Relaxed structures from a DFT study of these cases:
- Mo(CO)6 adsorbed on a full inhibitor layer of trimethoxy(phenyl)silane (bound by SiPh(OMe)3 + H* → SiC8H11O2* + CH4O; 2.1 per nm²) on amorphous SiO2 with 4.1 OH per nm²
- the reaction [C8H11O2Si]* + Mo(CO)6 → [C8H11O2Si]Mo(CO)5* + CO at a full inhibitor layer of trimethoxy(phenyl)silane (bound by SiPh(OMe)3 + H* → SiC8H11O2* + CH4O; 2.1 per nm²) on amorphous SiO2 with 4.1 OH per nm²
- the reaction Mo(CO)6 → Mo(CO)5* + CO at a full inhibitor layer of trimethoxy(phenyl)silane (bound by SiPh(OMe)3 + H* → SiC8H11O2* + CH4O; 2.1 per nm²) on amorphous SiO2 with 4.1 OH per nm²
- Mo(CO)6 adsorbed on a full inhibitor layer of trimethoxy(phenyl)silane (bound by SiPh(OMe)3 + H* → SiC8H11O2* + CH4O; 2.1 per nm²), less one molecule per cell, on amorphous SiO2 with 4.1 OH per nm²
- the reaction Mo(CO)6 → Mo(CO)5* + CO at a full inhibitor layer of trimethoxy(phenyl)silane (bound by SiPh(OMe)3 + H* → SiC8H11O2* + CH4O; 2.1 per nm²), less one molecule per cell, on amorphous SiO2 with 4.1 OH per nm²
- the reaction [C8H11O2Si]* + Mo(CO)6 → [C8H11O2Si]Mo(CO)5* + CO at a full inhibitor layer of trimethoxy(phenyl)silane (bound by SiPh(OMe)3 + H* → SiC8H11O2* + CH4O; 2.1 per nm²), less one molecule per cell, on amorphous SiO2 with 4.1 OH per nm²

They can include metastable forms and reference structures, such as a clean host or a free molecule. Learned potentials proposed many of the starting structures, and made any amorphous part.

A slab (C29H42MoO71Si32), relaxed in r2SCAN+rVV10 with the first 34 atoms held:
175
Lattice="12.0481 0 0 -0.1842 12.0409 0 0 0 30" pbc="T T F"
H 6.495 8.504 6
H 1.397 2.37 6.221
H 5.891 4.253 6.189
H 11.44 11.547 6.236
O 0.269 11.591 6.618
O 0.771 2.226 6.933
O 8.161 3.645 7.092
H 10.633 4.226 7.212
Si 6.606 3.958 7.436
Si 6.571 8.685 7.449
Si 0.771 0.764 7.654
O 7.192 10.182 7.744
H 2.94 4.14 7.884
Si 9.444 3.98 8.027
O 5.941 2.668 8.148
O 7.549 7.546 8.092
O 5.076 8.57 8.086
O 2.237 0.405 8.21
O 6.488 5.182 8.481
O 9.145 0.083 8.704
O 11.695 0.874 8.784
O 9.067 5.368 8.81
O 3.884 10.753 8.875
O 9.703 2.679 8.951
Si 7.654 6.183 8.968
Si 7.948 10.878 9.001
Si 3.326 0.06 9.346
Si 10.2 1.178 9.301
Si 4.285 9.267 9.312
O 8.806 9.659 9.647
O 2.968 8.441 9.835
O 6.863 11.426 10.101
O 5.329 9.28 10.562
O 2.308 11.819 10.685
Si 3.021 4.296 9.33
O 3.016 5.89 9.48
O 4.476 1.162 9.663
Si 5.368 2.512 9.666
O 4.39 3.744 9.993
O 1.807 3.577 10.129
O 7.313 6.452 10.525
Si 2.837 7.026 10.584
O 6.558 2.626 10.785
O 10.337 1.089 10.906
Si 9.187 9.473 11.22
O 1.389 6.791 11.281
O 10.658 10.04 11.481
O 11.753 3.258 11.553
O 4.117 7.045 11.598
Si 1.326 3.318 11.658
O 9.008 7.955 11.739
Si 7.1 11.476 11.718
Si 10.495 2.329 11.935
O 9.07 3.163 11.85
Si 4.965 8.409 11.921
Si 7.609 2.424 12.001
Si 7.654 7.087 11.966
Si 1.991 0.304 12.118
O 7.954 0.856 12.067
O 8.152 10.336 12.096
O 1.993 1.937 12.212
O 0.292 11.872 12.316
O 6.398 7.966 12.523
O 1.745 4.586 12.601
Si 1.18 6.113 12.754
Si 11.399 10.656 12.779
O 5.873 11.319 12.758
O 4.009 9.271 12.886
O 7.914 5.945 13.073
O 2.748 11.606 13.193
O 0.247 9.408 13.281
O 10.757 1.861 13.45
O 11.722 6.045 13.374
O 7.078 2.8 13.493
H 9.414 3.842 13.748
O 1.917 7.218 13.702
O 10.338 11.314 13.83
Si 3.339 10.307 13.945
Si 1.116 8.526 14.319
Si 5.933 11.299 14.413
Si 10.314 0.737 14.538
Si 8.551 5.704 14.536
O 9.207 4.223 14.61
H 3.191 1.331 14.848
Si 7.372 1.917 14.846
H 3.708 5.319 14.843
O 9.686 6.824 14.836
O 6.244 0.781 14.923
O 8.785 1.134 14.906
Si 11.273 6.509 14.891
O 2.284 9.486 14.86
O 4.492 10.809 14.936
O 7.107 10.369 14.996
H 4.444 7.84 15.058
O 0.054 7.835 15.323
H 6.842 9.539 15.433
H 3.764 3.671 15.5
O 1.707 0.17 15.636
O 1.938 4.629 15.599
C 3.356 4.673 15.65
H 10.06 9.512 15.612
O 7.457 5.735 15.733
C 2.608 1.264 15.767
O 11.188 0.815 15.89
H 2.069 2.2 15.917
O 11.562 5.399 16.01
H 7.24 3.796 16.121
C 4.682 7.992 16.111
O 7.111 2.835 16.179
O 11.84 10.385 16.212
O 6.11 8.024 16.282
H 4.281 8.942 16.45
C 10.544 9.858 16.524
Si 0.183 11.94 16.515
H 3.297 1.09 16.598
H 3.716 5.058 16.605
H 4.24 7.182 16.69
Si 0.82 4.776 16.765
Si 6.936 6.76 16.911
H 9.902 10.607 16.992
H 1.568 7.673 17.113
H 10.321 3.181 17.223
H 10.662 9.014 17.204
O 0.343 3.32 17.309
O 5.93 5.797 17.76
H 9.608 5.777 17.782
O 5.176 11.222 17.775
C 5.835 0.223 17.856
C 11.127 3.187 17.962
C 8.267 7.457 17.966
C 1.655 7.185 18.076
H 1.897 1.877 18.246
C 1.378 5.815 18.199
C 0.711 0.081 18.337
C 9.402 6.709 18.299
C 8.481 0.929 18.408
Mo 6.737 1.984 18.353
C 4.916 2.898 18.445
H 7.171 9.266 18.395
H 11.129 2.243 18.503
O 9.402 0.264 18.565
O 3.868 3.344 18.589
C 8.036 8.661 18.648
H 10.959 4.001 18.677
H 11.513 10.309 18.839
C 1.549 1.072 18.872
H 4.325 5.83 19.042
C 5.318 6.272 18.965
H 5.211 7.362 18.965
H 2.208 9.011 19.058
C 7.66 3.576 19.244
C 2.01 7.952 19.178
C 0.093 11.11 19.206
C 10.268 7.133 19.298
C 1.484 5.238 19.473
H 1.289 4.178 19.598
H 11.14 6.544 19.553
C 8.9 9.087 19.65
H 5.92 5.979 19.827
O 8.151 4.37 19.91
C 10.005 8.314 19.983
C 1.929 1.058 20.208
C 6.427 1.376 20.174
H 8.71 10.019 20.17
C 2.091 7.362 20.435
C 0.463 11.1 20.546
H 2.587 1.832 20.586
C 1.834 6.003 20.58
H 10.671 8.631 20.777
C 1.477 0.051 21.052
H 0.112 10.306 21.195
O 6.237 1.015 21.254
H 2.36 7.961 21.298
H 1.904 5.537 21.557
H 1.774 0.037 22.094

A slab (C24H42O66Si32), relaxed in r2SCAN+rVV10 with the first 34 atoms held:
164
Lattice="12.0481 0 0 -0.1842 12.0409 0 0 0 30" pbc="T T F"
H 6.495 8.504 6
H 1.397 2.37 6.221
H 5.891 4.253 6.189
H 11.44 11.547 6.236
O 0.269 11.591 6.618
O 0.771 2.226 6.933
O 8.161 3.645 7.092
H 10.633 4.226 7.212
Si 6.606 3.958 7.436
Si 6.571 8.685 7.449
Si 0.771 0.764 7.654
O 7.192 10.182 7.744
H 2.94 4.14 7.884
Si 9.444 3.98 8.027
O 5.941 2.668 8.148
O 7.549 7.546 8.092
O 5.076 8.57 8.086
O 2.237 0.405 8.21
O 6.488 5.182 8.481
O 9.145 0.083 8.704
O 11.695 0.874 8.784
O 9.067 5.368 8.81
O 3.884 10.753 8.875
O 9.703 2.679 8.951
Si 7.654 6.183 8.968
Si 7.948 10.878 9.001
Si 3.326 0.06 9.346
Si 10.2 1.178 9.301
Si 4.285 9.267 9.312
O 8.806 9.659 9.647
O 2.968 8.441 9.835
O 6.863 11.426 10.101
O 5.329 9.28 10.562
O 2.308 11.819 10.685
Si 2.997 4.298 9.331
O 3.011 5.893 9.469
O 4.472 1.163 9.663
Si 5.357 2.52 9.663
O 4.36 3.738 9.991
O 1.775 3.614 10.153
O 7.323 6.452 10.526
Si 2.849 7.027 10.575
O 6.529 2.663 10.785
O 10.354 1.103 10.904
Si 9.206 9.473 11.207
O 1.405 6.803 11.281
O 10.71 9.988 11.401
O 11.728 3.261 11.612
O 4.129 7.041 11.586
Si 1.293 3.326 11.676
O 9.02 7.965 11.738
Si 7.117 11.485 11.715
O 9.047 3.171 11.803
Si 4.983 8.4 11.921
O 7.958 0.876 11.979
Si 10.449 2.34 11.957
Si 7.602 2.441 11.981
Si 7.685 7.074 11.971
Si 2.007 0.315 12.122
O 8.198 10.365 12.093
O 1.992 1.949 12.217
O 0.31 11.865 12.295
O 6.412 7.944 12.521
O 1.688 4.593 12.645
Si 1.154 6.136 12.741
Si 11.464 10.594 12.689
O 5.91 11.336 12.79
O 4.001 9.276 12.86
O 8.01 5.936 13.058
O 0.378 9.384 13.166
O 11.685 6.176 13.318
O 2.731 11.639 13.259
O 10.726 1.761 13.44
O 7.05 2.745 13.478
H 3.969 5.49 13.483
O 1.931 7.174 13.739
H 5.6 4.873 13.776
O 10.388 11.161 13.764
Si 3.366 10.304 13.937
C 4.631 5.078 14.236
Si 1.161 8.517 14.285
Si 10.227 0.576 14.416
Si 5.947 11.329 14.449
O 8.645 0.838 14.64
H 4.213 4.139 14.612
Si 8.572 5.712 14.561
O 9.319 4.283 14.659
Si 7.374 1.841 14.812
H 0.624 2.692 14.771
Si 11.29 6.584 14.865
O 9.7 6.842 14.913
O 2.286 9.514 14.868
O 4.524 10.753 14.943
O 6.14 0.813 14.996
O 7.058 10.342 15.053
O 4.744 6.038 15.293
O 0.016 7.969 15.293
H 7.96 10.599 15.29
H 1.988 3.564 15.5
H 9.083 3.773 15.453
O 7.39 5.853 15.638
C 1.244 2.778 15.665
H 1.76 1.831 15.832
O 10.926 0.626 15.868
O 11.832 5.452 15.858
O 7.632 2.743 16.113
H 4.898 8.647 16.147
Si 5.948 5.914 16.37
H 6.945 3.314 16.526
H 1.017 11.364 16.527
O 9.509 10.519 16.558
O 0.433 3.048 16.8
H 8.413 8.806 16.825
H 3.943 3.706 17.152
O 5.888 4.46 17.16
Si 11.918 4.517 17.185
H 1.446 7.072 17.209
C 5.282 8.535 17.153
H 0.544 9.78 17.183
Si 10.301 11.816 17.201
C 9.194 9.362 17.342
H 10.081 8.731 17.442
C 0.731 10.827 17.435
H 7.395 11.742 17.549
C 5.822 7.311 17.558
H 9.346 6.01 17.657
H 4.824 10.559 17.679
O 10.435 4.236 17.79
C 4.698 4.06 17.857
C 5.238 9.617 18.022
O 11.629 11.411 18.039
H 1.553 10.878 18.149
C 1.619 6.568 18.153
C 7.965 0.412 18.273
H 8.832 9.643 18.335
C 9.342 0.653 18.35
H 4.285 4.893 18.431
C 9.611 5.229 18.379
C 0.984 5.347 18.413
H 4.969 3.252 18.535
H 8.695 4.739 18.712
C 6.308 7.194 18.867
H 2.968 8.084 18.862
H 6.012 0.876 19.032
C 7.076 1.074 19.11
C 2.476 7.145 19.085
H 10.103 5.696 19.239
H 6.723 6.25 19.207
C 9.804 1.57 19.3
C 5.726 9.486 19.318
H 10.866 1.77 19.376
C 1.24 4.72 19.64
C 6.258 8.272 19.742
H 0.77 3.767 19.866
C 7.552 1.988 20.043
H 5.701 10.331 19.996
C 8.918 2.232 20.139
C 2.712 6.508 20.297
C 2.094 5.292 20.575
H 6.861 2.506 20.699
H 6.638 8.17 20.752
H 9.292 2.942 20.868
H 3.382 6.957 21.021
H 2.278 4.792 21.518

A slab (C30H42MoO72Si32), relaxed in r2SCAN+rVV10 with the first 34 atoms held:
177
Lattice="12.0481 0 0 -0.1842 12.0409 0 0 0 30" pbc="T T F"
H 6.495 8.504 6
H 1.397 2.37 6.221
H 5.891 4.253 6.189
H 11.44 11.547 6.236
O 0.269 11.591 6.618
O 0.771 2.226 6.933
O 8.161 3.645 7.092
H 10.633 4.226 7.212
Si 6.606 3.958 7.436
Si 6.571 8.685 7.449
Si 0.771 0.764 7.654
O 7.192 10.182 7.744
H 2.94 4.14 7.884
Si 9.444 3.98 8.027
O 5.941 2.668 8.148
O 7.549 7.546 8.092
O 5.076 8.57 8.086
O 2.237 0.405 8.21
O 6.488 5.182 8.481
O 9.145 0.083 8.704
O 11.695 0.874 8.784
O 9.067 5.368 8.81
O 3.884 10.753 8.875
O 9.703 2.679 8.951
Si 7.654 6.183 8.968
Si 7.948 10.878 9.001
Si 3.326 0.06 9.346
Si 10.2 1.178 9.301
Si 4.285 9.267 9.312
O 8.806 9.659 9.647
O 2.968 8.441 9.835
O 6.863 11.426 10.101
O 5.329 9.28 10.562
O 2.308 11.819 10.685
Si 3.001 4.297 9.328
O 3.03 5.892 9.458
O 4.474 1.16 9.661
Si 5.358 2.517 9.663
O 4.358 3.731 9.995
O 1.77 3.62 10.144
O 7.325 6.451 10.527
Si 2.858 7.023 10.565
O 6.529 2.657 10.785
O 10.343 1.098 10.906
O 1.401 6.806 11.242
Si 9.193 9.476 11.212
O 10.692 10.002 11.418
O 11.719 3.254 11.597
O 4.127 7.036 11.587
Si 1.283 3.327 11.663
O 9.016 7.968 11.745
Si 7.103 11.487 11.715
O 9.039 3.167 11.803
Si 4.981 8.396 11.921
O 7.945 0.875 12
Si 10.44 2.339 11.956
Si 7.591 2.442 11.99
Si 7.686 7.068 11.973
Si 1.999 0.316 12.118
O 8.18 10.364 12.096
O 1.987 1.952 12.208
O 0.298 11.878 12.29
O 6.409 7.932 12.522
O 1.659 4.603 12.627
Si 1.129 6.149 12.698
Si 11.449 10.612 12.699
O 5.878 11.337 12.768
O 3.994 9.269 12.859
O 8.021 5.923 13.052
O 11.648 6.223 13.238
O 0.359 9.404 13.186
O 2.708 11.629 13.26
O 10.726 1.772 13.445
O 7.036 2.768 13.479
H 5.497 5.121 13.569
H 3.737 5.286 13.681
O 1.909 7.174 13.709
O 10.385 11.185 13.787
Si 3.353 10.296 13.935
C 4.639 5.078 14.244
Si 1.146 8.51 14.279
Si 10.211 0.603 14.429
Si 5.922 11.346 14.428
H 0.709 2.55 14.644
O 9.305 4.225 14.595
Si 8.571 5.667 14.553
O 8.638 0.876 14.664
H 4.575 4.067 14.664
Si 7.353 1.873 14.825
Si 11.298 6.555 14.813
O 9.709 6.778 14.946
O 2.277 9.498 14.87
O 4.508 10.76 14.938
O 6.123 0.828 14.963
O 7.048 10.365 15.014
H 2.065 3.544 15.217
O 4.749 6.06 15.278
O 0.004 7.939 15.281
H 7.938 10.65 15.262
C 1.384 2.73 15.482
H 9.409 3.853 15.485
O 7.388 5.812 15.624
H 1.969 1.827 15.668
O 11.919 5.371 15.698
O 10.905 0.649 15.896
O 7.561 2.738 16.15
H 4.822 8.653 16.201
H 0.486 11.058 16.204
Si 5.95 5.929 16.361
H 6.873 3.327 16.533
O 9.432 10.562 16.54
O 0.641 3.025 16.655
H 8.222 8.916 16.735
Si -0.066 4.435 17.029
H 1.781 6.75 16.998
H 3.831 3.969 17.198
O 5.854 4.484 17.162
C 5.27 8.543 17.18
H 9.918 8.662 17.208
C 9.079 9.359 17.24
C 0.54 10.7 17.233
Si 10.209 11.844 17.201
H 0.396 9.62 17.262
O 10.46 4.041 17.468
C 5.866 7.33 17.541
H 9.503 5.899 17.612
H 1.513 10.955 17.646
H 7.346 11.691 17.629
H 4.782 10.547 17.766
C 4.675 4.1 17.881
C 1.691 6.423 18.029
O 11.565 11.346 18.034
C 9.572 4.939 18.136
C 5.249 9.614 18.066
H 8.588 4.47 18.152
C 7.909 0.397 18.32
C 9.276 0.699 18.345
O 2.679 1.262 18.288
C 0.867 5.334 18.346
H 8.808 9.569 18.278
H 4.888 3.154 18.377
H 4.413 4.856 18.625
C 6.439 7.216 18.815
H 3.038 7.933 18.755
C 1.785 1.661 18.851
C 2.401 7.095 19.017
H 5.968 0.792 19.145
H 6.901 6.281 19.119
C 7.024 1.038 19.176
C 9.732 1.668 19.247
H 9.907 5.127 19.158
H 10.784 1.931 19.267
C 5.821 9.485 19.327
O 10.975 7.604 19.554
C 0.793 4.929 19.685
C 6.417 8.285 19.702
C 11.27 8.696 19.744
H 0.173 4.081 19.963
H 5.806 10.317 20.021
C 7.496 1.982 20.08
C 8.852 2.296 20.116
C 1.607 10.444 20.232
C 2.3 6.688 20.343
O 2.747 10.339 20.318
Mo 11.622 10.621 20.326
C 1.501 5.599 20.676
H 6.862 8.188 20.685
C 9.622 10.754 20.73
H 6.81 2.471 20.763
H 9.222 3.028 20.825
H 2.847 7.219 21.114
O 8.538 10.767 21.104
C 12.006 0.436 21.167
H 1.423 5.276 21.707
O 0.039 1.414 21.759
C 11.796 9.905 22.129
O -0.14 9.464 23.188

A slab (C29H42MoO71Si32), relaxed in r2SCAN+rVV10 with the first 34 atoms held:
175
Lattice="12.0481 0 0 -0.1842 12.0409 0 0 0 30" pbc="T T F"
H 6.495 8.504 6
H 1.397 2.37 6.221
H 5.891 4.253 6.189
H 11.44 11.547 6.236
O 0.269 11.591 6.618
O 0.771 2.226 6.933
O 8.161 3.645 7.092
H 10.633 4.226 7.212
Si 6.606 3.958 7.436
Si 6.571 8.685 7.449
Si 0.771 0.764 7.654
O 7.192 10.182 7.744
H 2.94 4.14 7.884
Si 9.444 3.98 8.027
O 5.941 2.668 8.148
O 7.549 7.546 8.092
O 5.076 8.57 8.086
O 2.237 0.405 8.21
O 6.488 5.182 8.481
O 9.145 0.083 8.704
O 11.695 0.874 8.784
O 9.067 5.368 8.81
O 3.884 10.753 8.875
O 9.703 2.679 8.951
Si 7.654 6.183 8.968
Si 7.948 10.878 9.001
Si 3.326 0.06 9.346
Si 10.2 1.178 9.301
Si 4.285 9.267 9.312
O 8.806 9.659 9.647
O 2.968 8.441 9.835
O 6.863 11.426 10.101
O 5.329 9.28 10.562
O 2.308 11.819 10.685
Si 3.001 4.298 9.328
O 3.032 5.893 9.457
O 4.473 1.16 9.661
Si 5.358 2.517 9.662
O 4.358 3.732 9.994
O 1.772 3.624 10.148
O 7.327 6.45 10.528
Si 2.859 7.023 10.565
O 6.528 2.657 10.784
O 10.344 1.1 10.906
O 1.403 6.804 11.243
Si 9.195 9.475 11.211
O 10.695 9.999 11.412
O 11.718 3.258 11.592
O 4.128 7.036 11.587
Si 1.282 3.329 11.666
O 9.017 7.968 11.745
Si 7.104 11.487 11.715
O 9.037 3.169 11.801
Si 4.982 8.396 11.921
O 7.945 0.876 11.998
Si 10.439 2.343 11.953
Si 7.59 2.443 11.99
Si 7.687 7.067 11.974
Si 1.999 0.317 12.118
O 8.183 10.364 12.096
O 1.985 1.953 12.208
O 0.299 11.877 12.29
O 6.41 7.932 12.522
O 1.656 4.604 12.633
Si 1.129 6.151 12.7
Si 11.448 10.612 12.695
O 5.883 11.335 12.771
O 3.995 9.27 12.86
O 8.023 5.924 13.055
O 11.648 6.228 13.239
O 0.356 9.406 13.188
O 2.71 11.631 13.259
O 10.727 1.777 13.442
O 7.034 2.767 13.478
H 5.474 5.14 13.553
H 3.715 5.283 13.707
O 1.908 7.177 13.711
O 10.378 11.187 13.775
Si 3.355 10.297 13.935
C 4.633 5.087 14.248
Si 1.144 8.513 14.282
Si 10.208 0.605 14.419
Si 5.924 11.343 14.43
O 9.308 4.22 14.593
Si 8.574 5.664 14.554
O 8.635 0.876 14.657
H 0.762 2.436 14.732
H 4.591 4.076 14.67
Si 7.351 1.873 14.824
Si 11.301 6.557 14.816
O 2.277 9.501 14.869
O 4.509 10.759 14.94
O 6.123 0.827 14.964
O 9.711 6.774 14.951
O 7.045 10.359 15.023
H 7.946 10.631 15.244
H 2.025 3.558 15.272
O 4.755 6.072 15.278
O 0.004 7.943 15.285
H 9.42 3.856 15.485
C 1.398 2.713 15.575
O 7.392 5.802 15.627
O 11.928 5.371 15.696
H 2.043 1.869 15.828
O 10.902 0.645 15.884
O 7.559 2.737 16.15
H 4.827 8.654 16.224
H 0.51 11.123 16.202
Si 5.954 5.927 16.362
H 6.869 3.322 16.535
O 9.464 10.531 16.523
O 0.601 3.023 16.708
H 8.27 8.876 16.748
Si 11.972 4.455 17.043
H 1.743 6.802 17.005
H 3.783 4.115 17.196
O 5.84 4.479 17.156
C 5.284 8.539 17.198
H 9.971 8.647 17.22
C 9.125 9.336 17.242
Si 10.208 11.832 17.182
C 0.625 10.85 17.251
H 0.654 9.765 17.353
O 10.439 4.098 17.481
C 5.882 7.324 17.547
H 9.513 5.972 17.616
H 1.546 11.286 17.634
H 7.347 11.591 17.6
H 4.801 10.538 17.797
C 4.648 4.112 17.864
C 1.673 6.461 18.033
O 11.567 11.375 18.028
C 9.57 5.014 18.146
C 5.271 9.604 18.089
H 8.579 4.562 18.169
C 7.879 0.33 18.269
C 9.236 0.675 18.299
H 4.798 3.109 18.261
C 0.863 5.362 18.349
H 8.854 9.559 18.278
H 4.46 4.807 18.686
C 6.465 7.203 18.816
H 3.023 7.97 18.757
C 2.396 7.125 19.018
H 5.918 0.694 19.059
C 6.966 0.974 19.093
H 6.928 6.266 19.112
C 9.65 1.69 19.17
H 10.69 1.99 19.189
H 9.912 5.204 19.165
C 5.854 9.47 19.345
C 0.817 4.938 19.684
O 10.993 7.662 19.674
C 6.452 8.268 19.709
C 11.284 8.76 19.83
C 7.396 1.965 19.966
C 8.741 2.322 20.005
H 0.209 4.081 19.962
H 5.845 10.298 20.043
C 1.639 10.467 20.22
C 2.321 6.699 20.34
O 2.775 10.326 20.307
Mo 11.664 10.709 20.316
H 6.687 2.456 20.623
H 9.079 3.092 20.689
C 1.536 5.6 20.672
H 6.907 8.165 20.687
C 9.671 10.882 20.753
C 0.098 0.58 20.976
H 2.877 7.225 21.108
O 8.594 10.904 21.145
O 0.269 1.619 21.43
H 1.479 5.262 21.7
C 11.848 10.106 22.16
O -0.091 9.737 23.247

A slab (C22H32MoO70Si31), relaxed in r2SCAN+rVV10 with the first 34 atoms held:
156
Lattice="12.0481 0 0 -0.1842 12.0409 0 0 0 30" pbc="T T F"
H 6.495 8.504 6
H 1.397 2.37 6.221
H 5.891 4.253 6.189
H 11.44 11.547 6.236
O 0.269 11.591 6.618
O 0.771 2.226 6.933
O 8.161 3.645 7.092
H 10.633 4.226 7.212
Si 6.606 3.958 7.436
Si 6.571 8.685 7.449
Si 0.771 0.764 7.654
O 7.192 10.182 7.744
H 2.94 4.14 7.884
Si 9.444 3.98 8.027
O 5.941 2.668 8.148
O 7.549 7.546 8.092
O 5.076 8.57 8.086
O 2.237 0.405 8.21
O 6.488 5.182 8.481
O 9.145 0.083 8.704
O 11.695 0.874 8.784
O 9.067 5.368 8.81
O 3.884 10.753 8.875
O 9.703 2.679 8.951
Si 7.654 6.183 8.968
Si 7.948 10.878 9.001
Si 3.326 0.06 9.346
Si 10.2 1.178 9.301
Si 4.285 9.267 9.312
O 8.806 9.659 9.647
O 2.968 8.441 9.835
O 6.863 11.426 10.101
O 5.329 9.28 10.562
O 2.308 11.819 10.685
Si 2.994 4.287 9.332
O 2.977 5.882 9.486
O 4.472 1.165 9.662
Si 5.359 2.52 9.666
O 4.368 3.746 9.99
O 1.783 3.563 10.134
O 7.313 6.452 10.522
Si 2.837 7.029 10.582
O 6.524 2.646 10.803
O 10.35 1.1 10.901
Si 9.188 9.475 11.217
O 1.398 6.828 11.305
O 10.675 10.004 11.472
O 11.723 3.271 11.58
O 4.128 7.037 11.581
Si 1.29 3.308 11.661
O 9.004 7.966 11.74
Si 7.098 11.496 11.707
O 9.042 3.17 11.805
Si 10.451 2.345 11.944
Si 4.977 8.397 11.918
O 7.966 0.867 11.999
Si 7.603 2.434 11.998
Si 7.67 7.069 11.967
Si 2 0.296 12.129
O 8.161 10.355 12.111
O 1.967 1.928 12.22
O 0.314 11.821 12.328
O 6.407 7.948 12.519
O 1.717 4.585 12.595
O 5.864 11.364 12.746
Si 1.178 6.116 12.753
Si 11.455 10.573 12.764
O 4.001 9.273 12.857
O 7.988 5.934 13.054
O 0.337 9.335 13.228
H 4.504 5.334 13.26
O 2.736 11.628 13.262
O 10.745 1.761 13.411
O 11.722 6.118 13.366
O 7.067 2.719 13.506
O 1.955 7.148 13.757
Si 3.365 10.293 13.943
O 10.417 11.156 13.881
C 4.434 4.959 14.281
Si 1.172 8.478 14.321
H 5.144 4.134 14.397
H 7.893 10.217 14.36
Si 5.937 11.297 14.403
Si 10.302 0.621 14.467
H 3.423 4.591 14.459
Si 8.549 5.77 14.566
O 8.721 0.869 14.697
O 9.251 4.328 14.742
Si 7.406 1.799 14.831
Si 11.288 6.554 14.893
O 9.712 6.879 14.85
O 2.3 9.487 14.868
O 7.095 10.29 14.892
O 4.528 10.744 14.947
O 6.188 0.758 14.999
H 2.893 2.275 15.084
O 4.7 6.027 15.194
H 8.843 3.766 15.427
O 0.063 7.9 15.353
H 1.421 1.358 15.491
O 1.257 3.422 15.543
O 7.368 6 15.63
C 2.023 2.233 15.74
O 11.114 0.72 15.849
O 11.681 5.421 15.954
O 7.61 2.725 16.136
H 4.275 8.402 16.188
H 11.126 1.582 16.32
Si 5.891 5.965 16.286
H 6.923 3.364 16.461
Si 0.339 4.158 16.659
H 2.366 2.142 16.776
O 0.776 10.728 16.95
H 3.853 4.086 16.991
O 5.902 4.479 17.028
O 11.254 3.062 17.142
C 4.771 8.395 17.15
H 1.644 6.727 17.345
C 5.611 7.328 17.484
O 8.167 11.558 17.512
C 4.717 3.956 17.645
H 9.681 4.299 17.728
H 3.918 10.267 17.747
C -0.076 10.51 17.674
H 4.878 2.893 17.825
O 9.89 7.252 17.97
C 4.561 9.443 18.036
C 9.025 11.031 18.044
H 9.515 2.573 18.107
C 10.214 3.407 18.067
C 1.27 4.755 18.14
C 1.795 6.054 18.184
C 10.122 8.297 18.364
H 4.527 4.466 18.59
C 6.227 7.329 18.742
H 6.88 6.509 19.027
H 10.634 3.588 19.059
Mo 10.557 10.164 19.135
H 1.08 2.908 19.239
C 1.485 3.916 19.242
C 2.507 6.5 19.291
H 2.916 7.503 19.305
C 5.177 9.428 19.283
C 6.005 8.367 19.639
C 10.996 12.021 19.855
H 5.01 10.24 19.982
O 11.434 1.026 20.249
C -0.008 9.361 20.291
C 2.19 4.362 20.354
C 2.699 5.655 20.379
H 6.477 8.352 20.614
C 9.266 9.871 20.691
O 0.822 8.939 20.955
H 2.337 3.702 21.201
H 3.247 6.008 21.245
O 8.572 9.722 21.589
